Relaxed surfaces of NdNbO4 (C2/c)

Miller indices refer to the conventional cell with roughly a = 7.3 Å, b = 11.3 Å, c = 5.2 Å, beta = 131.2°. A slab's termination, or an adsorbate's site, needn't be the most stable one. Unless it was free, the lattice is the bulk crystal's, which may come from another functional.

A (010) slab (4 Nb, 4 Nd and 16 O atoms), relaxed in r2SCAN:
24
Lattice="5.1974 0 0 -0.3337 5.4475 0 0 0 25.9103" pbc="T T F"
O 4.907 1.06 7.797
O 2.556 4.388 7.797
Nd 1.133 2.724 8.71
Nb 3.898 0 8.88
O 2.688 1.286 9.699
O 4.775 4.161 9.699
O 0.163 1.335 10.521
O 2.102 4.113 10.521
Nb 1.299 0 11.305
Nd 3.731 2.724 11.582
O 2.51 0.826 12.438
O -0.245 4.621 12.438
O -0.078 1.898 13.472
O 2.343 3.55 13.472
Nd 3.898 0 14.329
Nb 1.133 2.724 14.605
O 2.269 1.389 15.389
O -0.004 4.058 15.389
O 4.941 1.438 16.212
O 2.521 4.01 16.212
Nb 3.731 2.724 17.03
Nd 1.299 0 17.2
O 2.723 1.664 18.113
O 4.74 3.783 18.113

A (110) slab (6 Nb, 6 Nd and 24 O atoms), relaxed in r2SCAN:
36
Lattice="5.1974 0 0 2.4319 6.3008 0 0 0 28.995" pbc="T T F"
O 0.482 0.807 7.641
Nd 4.161 2.663 8.036
O 4.986 4.831 8.283
O 2.448 4.225 8.572
Nb 3.872 6.217 8.92
O 2.782 1.242 9.229
O 5.341 2.654 9.915
Nb 6.556 4.11 10.097
O 2.801 6.05 10.512
O 5.459 5.368 11.012
O 2.548 3.374 11.318
Nd 3.893 1.308 11.43
Nd 3.744 4.989 12.661
O 5.113 2.937 12.755
O 2.217 0.955 13.147
O 4.824 0.262 13.46
Nb 1.131 2.287 13.979
O 2.347 3.66 14.23
O 4.949 4.996 14.765
Nb 3.732 0.068 15.016
O 5.237 2.093 15.534
O 2.647 1.4 15.848
O 7.38 5.719 16.24
Nd 3.552 3.667 16.334
Nd 0.971 1.047 17.565
O 4.748 5.282 17.677
O 1.837 3.287 17.983
O 4.495 2.605 18.483
Nb 5.937 4.545 18.898
O 7.152 6.002 19.08
O 2.081 1.113 19.766
Nb 3.424 2.439 20.075
O 4.847 4.43 20.423
O 2.31 3.824 20.712
Nd 3.135 5.993 20.959
O 4.382 1.548 21.354

A (041) slab (10 Nb, 10 Nd and 40 O atoms), relaxed in r2SCAN:
60
Lattice="7.3028 0 0 -3.2717 9.6128 0 0 0 29.5045" pbc="T T F"
O -0.904 6.094 8.251
Nb 5.144 6.033 9.567
Nd 1.118 6.263 9.614
O 3.444 6.997 9.566
O -1.865 9.189 9.826
O 4.834 4.282 9.928
O 1.064 8.759 9.976
O 1.209 4.011 10.134
Nd 3.277 9.209 10.668
Nb 2.865 0.009 10.822
O 2.933 1.86 10.831
O -0.874 6.624 10.802
Nb 1.101 3.135 11.738
O 0.406 1.36 11.866
Nd 4.633 3.184 11.977
O 1.606 6.194 12.017
O 4.9 0.73 12.289
O -0.403 4.021 12.433
O 4.418 5.577 12.465
O -0.707 8.881 12.567
O 3.405 8.302 12.739
O 2.504 3.514 12.956
Nd -0.648 6.378 13.064
Nb 3.001 6.488 13.196
Nb 1.216 9.579 13.965
Nd 0.85 0.121 14.117
O 1.053 7.698 14.262
O 5.007 3.052 14.445
O -2.347 7.304 14.611
O 3.077 0.922 14.686
O 0.574 2.436 14.819
O 2.727 5.667 14.893
O 5.947 0.306 15.059
O -0.673 5.273 15.242
Nd 2.802 3.237 15.387
Nb -0.836 3.392 15.539
Nb 4.682 6.483 16.309
Nd 1.027 6.593 16.44
O -2.124 9.457 16.549
O 4.278 4.669 16.765
O 1.086 4.09 16.937
O 3.265 7.394 17.039
O 0.782 8.95 17.071
O 6.054 2.628 17.216
Nd 6.321 0.174 17.528
O -1.227 6.777 17.488
O 3.245 1.998 17.638
Nb 2.551 0.223 17.766
O 0.718 1.499 18.674
Nb 0.787 3.349 18.683
O 1.253 6.347 18.703
Nd 4.406 3.762 18.837
O -0.83 8.96 19.37
O -0.684 4.212 19.528
O 2.849 8.689 19.577
O 2.245 3.782 19.678
O 4.239 5.974 19.939
Nd -0.739 6.708 19.89
Nb 2.538 6.938 19.937
O 1.284 6.877 21.254

A (041) slab (16 Nb, 16 Nd and 64 O atoms), relaxed in r2SCAN:
96
Lattice="7.3028 0 0 -3.2717 9.6128 0 0 0 36.379" pbc="T T F"
O -0.894 6.142 8.253
Nb 5.151 6.077 9.565
Nd 1.121 6.282 9.62
O 3.442 7.025 9.568
O -1.866 9.179 9.847
O 4.832 4.323 9.908
O 1.06 8.77 9.984
O 1.209 4.022 10.116
Nd 3.272 9.217 10.684
Nb 2.864 0.011 10.836
O 2.932 1.86 10.816
O -0.869 6.64 10.813
Nb 1.09 3.148 11.719
O 0.406 1.368 11.865
Nd 4.629 3.2 11.94
O 1.615 6.23 12.031
O 4.89 0.73 12.291
O -0.408 4.042 12.404
O 4.417 5.595 12.489
O -0.708 8.891 12.593
O 3.415 8.322 12.767
O 2.503 3.544 12.912
Nd -0.639 6.403 13.083
Nb 3.004 6.51 13.22
Nb 1.21 9.585 13.976
Nd 0.843 0.14 14.14
O 1.056 7.706 14.309
O 4.999 3.031 14.374
O 3.073 0.932 14.697
O -2.343 7.301 14.658
O 0.562 2.478 14.779
O 2.723 5.683 14.917
O 5.939 0.313 15.078
O -0.596 5.275 15.215
Nd 2.783 3.291 15.322
Nb -0.876 3.41 15.485
Nb 4.702 6.438 16.338
Nd 1.062 6.578 16.518
O -2.115 9.54 16.605
O 4.454 4.575 16.652
O 1.14 4.165 16.96
O 3.276 7.387 17.043
O 0.746 8.967 17.044
O 6.152 2.547 17.152
O -1.166 6.841 17.439
O 2.862 2.147 17.48
Nd 6.24 0.156 17.557
Nb 2.573 0.284 17.743
Nb 0.888 3.305 18.636
Nd 4.525 3.433 18.822
O 0.6 1.442 18.899
O 1.355 6.361 18.94
O 4.613 1.042 19.227
O -0.556 4.235 19.335
O 4.217 5.815 19.336
O -0.951 9.037 19.419
O 3.038 8.627 19.727
O 2.305 3.661 19.774
Nd -0.872 6.624 19.861
Nb 2.791 6.764 20.041
Nb 4.338 0.179 20.894
Nd 0.678 0.298 21.057
O 0.786 7.927 21.164
O 4.825 3.276 21.301
O -2.533 7.519 21.462
O 2.9 1.111 21.6
O 0.388 2.657 21.682
O 2.533 5.901 21.721
O 5.766 0.558 22.005
O -0.866 5.496 22.07
Nd 2.619 3.449 22.239
Nb -1.02 3.617 22.403
Nb 4.489 6.692 23.159
Nd 0.829 6.799 23.296
O 0.959 0.045 23.467
O 4.078 4.88 23.612
O 0.898 4.311 23.786
O 3.076 7.607 23.89
O 0.598 9.16 23.975
O 5.874 2.859 24.088
O -1.425 6.972 24.348
Nd 6.135 0.389 24.439
O 3.056 2.221 24.514
Nb 2.372 0.441 24.66
Nb 0.598 3.578 25.543
O 0.53 1.729 25.563
O 1.058 6.562 25.566
Nd 4.221 3.984 25.695
O -1.019 9.179 26.263
O -0.871 4.432 26.395
O 2.056 4.023 26.532
O 2.661 8.878 26.472
O 4.05 6.176 26.811
Nd -0.931 6.92 26.759
Nb 2.342 7.125 26.814
O 1.084 7.06 28.126

A (21-1) slab (12 Nb, 12 Nd and 48 O atoms), relaxed in r2SCAN:
72
Lattice="7.7633 0 0 3.703 11.9342 0 0 0 26.046" pbc="T T F"
O 5.918 8.226 7.55
O 6.551 5.586 7.666
O 3.223 6.635 7.909
O 8.333 10.237 8.139
Nd 8.754 5.609 8.318
Nb 5.062 6.451 8.459
Nb 7.042 9.076 8.764
O 4.104 10.751 8.839
O 2.13 3.808 9.059
Nd 2.795 8.851 9.12
O 8.284 7.724 9.211
O 2.258 1.015 9.585
O 6.731 1.179 9.775
O 4.845 7.855 9.784
Nd 4.518 0.09 9.945
O 5.034 5.224 9.881
Nb 0.613 0.219 9.99
O 6.684 10.156 10.25
O 8.014 5.298 10.525
O 4.258 2.337 10.699
Nb 2.5 3.108 10.701
O 9.86 10.345 10.822
Nd 6.389 3.361 10.868
O 10.034 7.549 11.142
O 0.827 2.432 11.368
Nb 8.356 6.759 11.653
O 4.554 11.473 11.73
O 2.872 4.586 11.811
Nd 4.438 6.562 11.816
O 6.697 7.571 11.797
O 7.92 11.738 12.277
Nd 6.277 9.846 12.55
Nb 10.198 9.771 12.573
O 5.951 4.856 12.687
O 4.054 8.843 12.74
O 6.026 2.057 12.917
O 8.607 8.926 13.129
O 2.816 2.14 13.306
O 8.683 6.126 13.359
Nd 0.593 1.136 13.496
Nb 4.436 1.211 13.473
O 10.416 11.179 13.769
O 7.937 3.412 14.249
Nd 2.433 4.42 14.23
O 3.998 6.396 14.235
O 6.02 11.443 14.316
Nb 6.278 4.223 14.393
O 6.044 8.551 14.678
O 4.6 3.433 14.904
O 4.773 0.638 15.224
Nd 8.244 7.621 15.178
Nb 4.37 7.875 15.345
O 10.376 8.646 15.347
O 6.62 5.685 15.52
O 7.949 0.827 15.796
Nb 6.257 10.764 16.056
Nd 10.115 10.893 16.101
O 1.836 5.759 16.165
O 2.026 3.128 16.262
O 7.903 9.803 16.271
O 4.612 9.968 16.461
O 6.35 3.258 16.835
Nd 4.075 2.131 16.926
O 4.74 7.174 16.987
O 2.767 0.232 17.207
Nb 7.592 1.906 17.282
Nb 1.808 4.531 17.587
Nd 5.879 5.373 17.728
O 6.301 0.745 17.907
O 3.648 4.348 18.137
O 8.082 5.397 18.38
O 0.952 2.757 18.496

A (11-1) slab (6 Nb, 6 Nd and 24 O atoms), relaxed in r2SCAN:
36
Lattice="5.4577 0 0 -2.57 6.2457 0 0 0 28.8246" pbc="T T F"
O 3.667 1.019 7.664
Nd 2.632 5.51 8.072
O 1.925 3.345 8.176
O -0.894 4.214 8.676
Nb 2.629 1.831 8.945
O 1.158 0.671 9.299
O 1.36 5.687 9.914
Nb -0.061 4.465 10.264
O 3.535 2.207 10.563
O 0.804 2.978 10.989
Nd -0.156 0.802 11.462
O -1.388 4.988 11.491
Nd 2.604 3.323 12.599
O 1.286 5.388 12.585
O 1.692 1.081 13.052
O 4.424 1.93 13.419
Nb -0.089 5.814 13.788
O -1.47 4.607 14.231
O 1.153 3.576 14.594
Nb -0.229 2.369 15.037
O 3.286 0.007 15.406
O 0.561 0.856 15.773
O 3.854 2.795 16.24
Nd 2.536 4.86 16.225
O 1.071 3.195 17.334
Nd 2.408 1.135 17.363
O -1.122 5.204 17.836
O 1.605 5.976 18.261
Nb -0.256 3.718 18.56
O 3.78 2.496 18.91
O 1.094 1.266 19.526
Nb 5.081 0.106 19.88
O 0.576 3.968 20.148
O 3.215 4.838 20.649
Nd 2.508 2.673 20.753
O 4.043 0.918 21.16

A (021) slab (8 Nb, 8 Nd and 32 O atoms), relaxed in r2SCAN:
48
Lattice="6.881 0 0 -0.2015 7.3001 0 0 0 29.0875" pbc="T T F"
O 2.232 6.558 7.959
O 5.557 5.935 8.948
O 1.125 4.35 9.2
O 5.233 2.96 9.262
Nb 2.435 6.328 9.663
Nd 6.011 0.772 9.833
Nb 6.239 4.481 9.784
Nd 2.805 2.803 9.897
O 3.71 0.593 10.016
O 3.439 4.868 10.546
O 0.837 6.824 10.57
O 0.642 2.4 10.973
O 6.089 4.717 11.688
O 5.789 0.711 12.149
O 3.398 2.433 12.143
O 2.899 6.817 12.72
Nb 0.397 2.804 12.812
Nd 3.947 4.651 12.915
Nd 0.495 6.456 12.947
Nb 4.149 0.996 13.057
O 1.499 4.255 13.149
O 5.611 2.996 13.729
O 1.153 1.395 13.758
O 5.26 6.317 14.17
O 3.921 1.242 14.918
O 1.147 6.165 15.33
O 3.57 4.563 15.358
O 0.801 3.304 15.938
Nb 5.032 6.563 16.03
Nd 1.805 1.103 16.14
Nd 5.235 2.908 16.173
Nb 1.903 4.755 16.275
O 6.282 0.742 16.368
O 5.783 5.126 16.944
O 3.392 6.848 16.938
O 3.092 2.842 17.399
O 1.659 5.159 18.114
O 1.463 0.735 18.518
O 5.742 2.691 18.541
O 5.472 6.966 19.072
Nd 6.376 4.756 19.19
Nb 2.942 3.078 19.304
Nd 3.17 6.787 19.255
Nb 6.746 1.231 19.425
O 3.949 4.599 19.826
O 1.175 3.209 19.888
O 3.624 1.624 20.139
O 0.068 1.001 21.129

A (24-1) slab (20 Nb, 20 Nd and 80 O atoms), relaxed in r2SCAN:
120
Lattice="9.8948 0 0 4.3644 14.5082 0 0 0 28.8515" pbc="T T F"
O 9.487 0.962 7.182
O 6.722 8.216 7.182
Nd 7.375 6.068 8.532
Nd 4.61 13.322 8.532
Nb 9.045 2.046 8.55
O 8.874 4.089 8.624
Nb 6.28 9.3 8.55
O 6.108 11.343 8.624
O 7.306 1.583 8.839
O 1.379 2.858 8.814
O 4.541 8.837 8.839
O 8.509 10.112 8.814
O 9.545 6.997 8.956
O 6.78 14.251 8.956
O 5.299 5.105 9.096
O 12.428 12.359 9.096
O 4.14 2.067 9.592
Nd 10.797 5.078 9.639
O 11.27 9.321 9.592
Nd 8.032 12.332 9.639
Nb 2.412 1.545 9.683
Nb 9.542 8.799 9.683
O 9.896 0.779 9.75
O 7.131 8.033 9.75
Nd 6.062 1.314 10.773
O 2.958 4.556 10.84
Nb 4.796 4.919 10.827
Nd 3.297 8.568 10.773
O 10.088 11.81 10.84
Nb 11.926 12.173 10.827
O 7.359 5.524 10.904
O 4.594 12.779 10.904
O 11.237 7.107 11.349
O 8.472 14.361 11.349
O 8.16 2.343 11.372
O 5.395 9.598 11.372
O 1.896 1.755 11.473
O 4.812 6.686 11.451
O 9.026 9.009 11.473
O 11.942 13.94 11.451
O 5.761 3.485 11.734
O 9.981 4.456 11.665
O 12.891 10.739 11.734
O 7.215 11.71 11.665
Nb 8.136 4.125 11.905
Nb 5.371 11.379 11.905
Nd 9.71 0.562 12.033
Nd 6.944 7.817 12.033
Nd 2.052 3.631 13
Nd 9.182 10.886 13
Nb 3.546 0.049 13.108
Nb 10.675 7.303 13.108
O 8.874 6.821 13.189
O 6.108 14.075 13.189
O 5.978 0.8 13.282
O 3.213 8.054 13.282
O 9.93 2.408 13.622
O 4.084 4.82 13.56
O 7.165 9.662 13.622
O 11.214 12.074 13.56
O 3.557 1.859 13.726
O 7.605 4.271 13.664
O 10.686 9.113 13.726
O 4.84 11.525 13.664
O 11.557 5.879 14.004
O 8.792 13.133 14.004
O 5.897 7.112 14.097
O 13.026 14.366 14.097
Nb 4.095 6.63 14.178
Nb 11.224 13.884 14.178
Nd 5.588 3.048 14.286
Nd 12.718 10.302 14.286
Nd 7.826 6.117 15.253
Nd 5.061 13.371 15.253
Nb 9.4 2.554 15.381
Nb 6.634 9.808 15.381
O 7.555 2.223 15.62
O 1.879 3.194 15.552
O 4.79 9.477 15.62
O 9.009 10.448 15.552
O 5.744 4.924 15.813
O 9.958 7.247 15.835
O 12.874 12.178 15.813
O 7.193 14.501 15.835
O 9.375 4.336 15.914
O 3.533 6.826 15.937
O 6.61 11.59 15.914
O 10.663 14.08 15.937
O 10.176 1.155 16.382
O 4.683 2.123 16.446
O 7.411 8.409 16.382
O 11.812 9.377 16.446
Nb 2.844 1.76 16.459
Nd 11.473 5.365 16.512
Nb 9.974 9.014 16.459
Nd 8.708 12.619 16.512
O 7.639 5.9 17.536
O 4.874 13.154 17.536
Nd 6.738 1.601 17.647
Nb 5.228 5.134 17.603
Nd 3.973 8.855 17.647
Nb 12.358 12.388 17.603
O 3.5 4.612 17.694
O 10.63 11.866 17.694
O 2.342 1.574 18.19
O 9.471 8.828 18.19
O 5.225 6.936 18.33
O 12.355 14.19 18.33
O 10.229 5.096 18.447
O 7.464 12.35 18.447
O 6.261 3.821 18.472
O 3.496 11.075 18.472
O 8.662 2.59 18.662
Nb 8.49 4.633 18.736
O 5.897 9.844 18.662
Nb 5.725 11.887 18.736
Nd 0.266 0.611 18.754
Nd 7.395 7.865 18.754
O 8.048 5.717 20.103
O 5.283 12.971 20.103

A (22-1) slab (8 Nb, 8 Nd and 32 O atoms), relaxed in r2SCAN:
48
Lattice="6.7538 0 0 0.2053 7.7606 0 0 0 28.1642" pbc="T T F"
O 4.121 6.747 7.763
O 2.379 4.316 8.755
O 6.831 6.362 8.858
O 6.553 3.038 9.013
Nb 0.725 4.68 9.418
Nd 4.186 2.957 9.545
Nb 4.442 6.728 9.454
Nd 0.634 0.764 9.585
O 5.054 0.697 9.856
O 4.939 4.97 10.218
O 2.713 7.145 10.176
O 2.166 2.356 10.77
O 0.901 4.963 11.26
O 0.266 0.423 11.824
O 4.75 2.516 11.819
O 4.696 6.865 12.238
Nb 5.293 0.79 12.468
Nd 2.281 6.583 12.491
Nb 2.318 2.716 12.599
Nd 5.646 4.67 12.574
O 3.191 4.369 12.933
O 2.923 1.028 13.24
O 0.607 2.989 13.247
O 0.323 6.185 13.892
O 5.493 1.07 14.273
O 5.21 4.266 14.917
O 2.893 6.226 14.924
O 2.625 2.886 15.231
Nd 0.17 2.585 15.591
Nb 3.498 4.539 15.565
Nd 3.535 0.672 15.673
Nb 0.523 6.465 15.696
O 1.121 0.39 15.926
O 1.066 4.739 16.345
O 5.551 6.831 16.34
O 4.915 2.292 16.904
O 3.651 4.898 17.395
O 0.878 2.285 17.946
O 3.104 0.11 17.988
O 0.762 6.558 18.308
Nd 1.63 4.298 18.619
Nd 5.183 6.491 18.579
Nb 1.374 0.526 18.71
Nb 5.092 2.574 18.746
O 6.017 4.216 19.151
O 5.74 0.892 19.306
O 3.438 2.939 19.409
O 1.695 0.508 20.401

A (011) slab (24 Nb, 24 Nd and 96 O atoms), relaxed in r2SCAN:
144
Lattice="7.3028 0 0 0.3797 24.013 0 0 0 28.1327" pbc="T T F"
O 7.183 18.038 7.528
O 4.955 16.271 7.711
O 2.132 6.357 7.83
O 1.803 1.215 8.008
O 4.097 3.832 8.163
O 0.924 15.481 8.269
Nb 6.641 16.661 8.423
O 1.09 3.891 8.596
Nd 6.201 4.62 8.606
O 3.443 11.904 8.74
Nd 2.953 16.545 8.656
Nb 2.641 4.97 8.759
O 6.379 2.299 8.904
O 3.869 23.376 8.931
Nd 4.206 1.543 9.199
O 6.477 11.84 9.298
Nb 0.905 1.801 9.385
O 4.763 6.298 9.411
Nd 1.01 13.488 9.479
O 2.037 18.479 9.517
Nb 4.647 13.057 9.613
O 3.323 14.412 9.576
O 6.16 14.376 9.867
O 1.81 21.501 9.889
O 5.141 9.447 10.009
O 0.76 9.25 10.238
O 6.367 17.299 10.216
O 2.484 2.426 10.313
O 4.796 21.112 10.298
Nb 3.374 22.332 10.335
Nd 6.949 22.212 10.409
O 0.56 0.246 10.499
Nd 2.972 10.246 10.481
Nb 6.593 10.374 10.543
O 2.486 5.431 10.602
O 6.779 5.211 10.811
O 3.565 16.893 10.972
O 4.423 12.085 11.143
O 7.159 19.968 11.114
O 5.192 23.946 11.07
Nb 4.631 6.876 11.176
O 1.221 11.805 11.194
Nb 1.399 18.912 11.158
O 3.173 8.027 11.295
Nd 5.01 18.987 11.331
O 4.983 3.023 11.356
Nd 1 7.087 11.437
O 1.399 14.771 11.449
O 6.099 7.728 11.969
Nd 6.512 15.609 11.988
O 2.837 19.706 12.039
O 0.484 2.711 12.057
Nb 6.374 3.909 12.149
Nd 2.75 3.686 12.22
Nb 2.919 15.634 12.165
O 3.03 22.817 12.233
O 1.046 17.397 12.264
O 6.379 10.635 12.434
O 4.404 14.551 12.367
O 4.451 5.479 12.458
O 6.94 22.588 12.674
Nb 4.458 0.171 12.91
O 2.903 10.59 12.938
Nd 0.867 0.401 12.974
O 3.084 1.392 13.027
O 1.096 5.342 13.066
Nb 0.999 12.112 13.089
O 6.9 13.292 13.063
O 5.288 17.437 13.054
Nd 4.719 12.302 13.431
O 5.273 20.328 13.383
O 1.277 8.281 13.51
O 5.919 1.14 13.587
O 2.414 13.157 13.745
O 0.777 20.055 13.92
O 6.159 4.138 14.03
O 2.805 16.15 13.986
O 4.15 8.022 14.063
Nd 3.031 21.03 14.081
Nb 6.699 21.276 14.096
Nb 2.735 9.193 14.246
Nd 6.379 8.946 14.272
O 4.659 22.886 14.34
O 0.626 10.904 14.533
O 6.678 15.858 14.522
O 2.723 3.931 14.64
Nd 1.056 17.765 14.703
O 1.248 22.654 14.84
Nb 0.854 5.479 14.948
Nd 4.458 5.734 14.878
Nb 4.801 17.507 14.871
O 3.396 18.707 15
O 6.741 6.671 15.116
O 4.653 10.549 15.111
O 1.13 1.624 15.205
O 5.006 13.613 15.433
Nd 6.188 2.364 15.62
O 2.227 6.389 15.743
O 6.169 18.349 15.744
O 3.996 1.407 15.8
Nd 2.748 14.406 15.751
O 6.3 21.451 15.924
Nb 2.566 2.568 15.964
O 0.517 13.434 15.973
Nb 6.454 14.688 15.982
O 2.324 9.404 16.058
O 4.46 16.155 16.243
O 0.49 4.146 16.297
O 1.267 16.092 16.385
O 4.679 3.977 16.476
O 3.303 21.237 16.521
O 1.343 19.118 16.588
Nd 4.646 23.217 16.629
O 4.703 7.084 16.739
O 6.721 9.149 16.716
Nb 0.963 23.19 16.717
O 6.392 0.329 16.755
Nd 0.728 11.206 16.817
O 2.897 12.325 16.867
Nb 4.321 11.1 16.973
O 2.515 23.97 17.293
O 5.89 11.798 17.581
Nb 2.908 19.654 17.589
O 2.506 3.149 17.754
Nb 6.269 7.576 17.759
O 6.483 15.318 17.768
Nd 6.948 19.921 17.801
Nd 2.965 7.828 17.935
O 0.384 22.103 18.042
O 4.744 19.199 18.129
Nb 4.489 4.369 18.343
O 0.794 7.048 18.258
O 3.588 10.04 18.259
Nb 1.13 16.501 18.254
O 2.705 17.593 18.282
O 6.042 5.484 18.42
Nd 4.918 16.92 18.449
Nd 0.95 4.757 18.526
O 7.058 17.7 18.925
O 3.078 5.552 18.963
O 1.977 20.207 18.964
O 5.328 8.14 19.124
O 1.807 15.142 19.132
O 5.093 3.031 19.289

A (13-2) slab (12 Nb, 12 Nd and 48 O atoms), relaxed in r2SCAN:
72
Lattice="6.881 0 0 -2.4919 11.5331 0 0 0 28.6093" pbc="T T F"
O -0.622 11.286 7.385
O 4.974 8.744 8.388
O 1.404 6.722 8.678
Nb -1.298 10.571 8.8
Nd 2.73 8.778 9.077
O 3.729 10.975 9.1
O 5.634 4.86 9.474
Nd -0.825 7.122 9.588
O 1.31 3.701 9.744
Nb 2.237 5.543 10.017
O 3.634 6.859 9.999
O 0.312 9.388 9.961
O 1.629 0.186 10.359
O 5.32 2.296 10.538
Nb -0.455 3.793 10.678
Nd 2.879 2.175 11.058
O 0.82 5.992 11.095
O 3.275 4.478 11.281
O 3.215 9.384 11.308
Nd 6.292 0.297 11.385
O 3.891 0.045 11.759
O -1.224 7.844 11.836
Nb 0.221 10.165 11.772
O 0.722 2.369 12.13
O -0.868 4.479 12.45
Nb 4.003 8.334 12.627
O -1.396 10.562 12.664
O 2.867 6.915 12.871
O 0.956 9.008 13.049
Nd 0.423 6.636 13.275
O 3.456 2.458 13.378
Nd 3.857 4.824 13.56
O 5.925 1.042 13.747
Nb 0.297 3.08 13.905
O 1.42 4.551 13.951
O 5.181 6.816 14.32
O 3.798 9.237 14.29
Nb 4.294 1.44 14.704
O 0.679 11.502 14.659
O 5.546 3.478 14.862
Nd -1.758 11.229 15.049
O 1.134 2.062 15.232
Nd 1.675 9.417 15.335
O 1.143 7.045 15.56
O -0.768 9.138 15.739
O 3.494 5.491 15.945
Nb 4.976 7.719 15.983
O 5.458 0.041 16.16
O 3.869 2.151 16.479
Nb 1.877 5.888 16.838
O 3.322 8.209 16.773
O 0.7 4.475 16.851
Nd 5.179 4.223 17.225
O 1.316 0.042 17.329
O -1.116 6.669 17.301
O 1.278 10.061 17.514
Nd 1.711 2.345 17.551
Nb 5.045 0.728 17.932
O 6.152 2.224 18.072
O 2.962 4.334 18.25
O 1.787 6.665 18.648
O -1.535 9.195 18.61
Nb -0.138 10.511 18.593
O 3.281 0.819 18.866
Nd 2.924 8.931 19.021
O 3.346 11.194 19.136
O 5.25 5.079 19.51
Nd -0.632 7.275 19.533
Nb 3.397 5.483 19.81
O 0.695 9.331 19.931
O 4.006 7.309 20.222
O 2.72 4.767 21.224

A (33-1) slab (12 Nb, 12 Nd and 48 O atoms), relaxed in r2SCAN:
72
Lattice="6.7538 0 0 -1.6662 11.9164 0 0 0 29.1906" pbc="T T F"
O 2.368 11.003 7.718
O 5.081 10.677 8.811
Nd 0.801 0.99 9.083
O 0.548 8.708 9.21
Nb 2.677 11.33 9.384
O 5.296 1.062 9.509
O 1.882 3.063 9.577
O 4.692 7.561 9.797
Nb -1.087 9.227 9.822
O 0.917 11.831 10.01
Nd 2.327 7.658 10.33
O 3.145 9.77 10.508
O 4.651 3.378 10.815
O 3.071 5.472 11.009
Nd 5.456 5.586 10.98
Nb 2.31 3.706 11.223
O 0.394 1.395 11.313
O -0.913 9.991 11.534
Nb 5.366 1.881 11.722
O 0.277 7.394 11.658
O 0.628 4.341 11.828
O 4.528 0.222 12.063
Nd 2.128 0.003 12.355
O 2.829 2.34 12.466
O 2.934 7.755 12.617
Nd 3.797 10.075 12.852
O 5.114 5.812 13.215
Nb 0.402 8.231 13.328
O 1.361 9.845 13.258
O 5.533 2.642 13.429
O -1.518 11.858 13.748
Nb 3.41 6.352 13.81
O 2.589 4.673 13.96
O 5.475 8.656 13.962
Nd 0.179 4.445 14.317
O 1.042 6.803 14.406
O 2.698 0.288 14.785
Nd 3.561 2.646 14.874
O 1.15 2.418 15.23
O 3.353 10.351 15.229
Nb 0.33 0.739 15.381
O 3.592 7.15 15.443
O 4.961 4.449 15.761
O 0.713 9.162 15.932
Nb 1.671 10.777 15.863
O 5.379 1.279 15.976
Nd 5.031 8.932 16.339
O -0.86 11.252 16.574
O 0.911 4.751 16.725
Nd 1.612 7.088 16.836
O -0.789 6.869 17.128
O 3.112 2.75 17.363
Nb 5.128 5.21 17.468
O 1.796 11.613 17.532
O 2.986 9.017 17.657
O 3.346 5.696 17.877
Nb 1.429 3.385 17.967
Nd 5.038 1.505 18.211
O 0.669 1.619 18.181
O 5.842 3.713 18.376
O -1.072 9.237 18.682
Nd -0.254 11.349 18.861
O 1.157 7.176 19.181
Nb 3.161 9.78 19.369
O 4.135 11.446 19.393
O 1.858 4.028 19.613
O 5.197 6.029 19.682
Nb -0.603 7.677 19.807
O 1.526 10.299 19.981
Nd 2.939 6.101 20.107
O 3.746 8.33 20.38
O -0.294 8.004 21.472

A (041) slab (10 Nb, 10 Nd and 40 O atoms), relaxed in r2SCAN:
60
Lattice="7.3028 0 0 -3.2717 9.6128 0 0 0 27.7516" pbc="T T F"
O 4.629 5.979 7.906
O 1.688 5.842 8.018
O -0.191 8.653 8.526
O 2.979 8.447 8.613
Nd -0.492 6.399 8.736
Nb 3.165 6.495 8.849
Nb 1.359 9.126 9.737
Nd -2.189 9.553 9.936
O 5.276 2.848 10.046
O 0.852 2.347 10.267
O -2.182 7.216 10.291
O 1.155 7.409 10.343
O 3.347 0.754 10.427
O 3.121 5.436 10.5
O 6.109 0.14 10.842
O -0.43 5.075 10.779
Nd 3.103 3.036 11.017
Nb -0.617 3.185 11.107
Nb 4.865 6.186 11.921
Nd 1.273 6.229 12.302
O -1.9 9.366 12.302
O 4.648 4.343 12.365
O 1.369 3.891 12.584
O 3.483 7.137 12.679
O 6.435 2.335 12.818
O 0.911 8.694 12.832
O -0.994 6.582 13.045
O 3.076 1.938 13.151
Nd 3.134 9.546 13.221
Nb 2.789 0.083 13.478
Nb 1.052 3.044 14.274
Nd 4.738 3.194 14.53
O 0.765 1.189 14.601
O 1.564 6.158 14.707
O 4.709 0.792 14.934
O -0.341 4.046 14.92
O 4.39 5.603 15.073
O -0.8 8.849 15.167
O 2.469 3.374 15.449
Nd -0.704 6.511 15.45
O 3.224 8.397 15.387
Nb 3.007 6.554 15.83
Nb 1.187 9.555 16.645
Nd 0.738 0.092 16.735
O 5.035 2.988 16.91
O 1 7.665 16.973
O 0.494 2.373 17.325
O 4.751 7.304 17.251
O -0.585 5.331 17.409
O 2.989 0.78 17.485
O 2.751 5.524 17.461
O 5.869 0.279 17.705
Nd 2.758 3.187 17.815
Nb -0.789 3.614 18.015
Nb 4.708 6.246 18.902
Nd 1.062 6.341 19.015
O 4.894 4.293 19.138
O 0.76 4.087 19.225
O -1.118 6.898 19.734
O 3.243 6.761 19.846
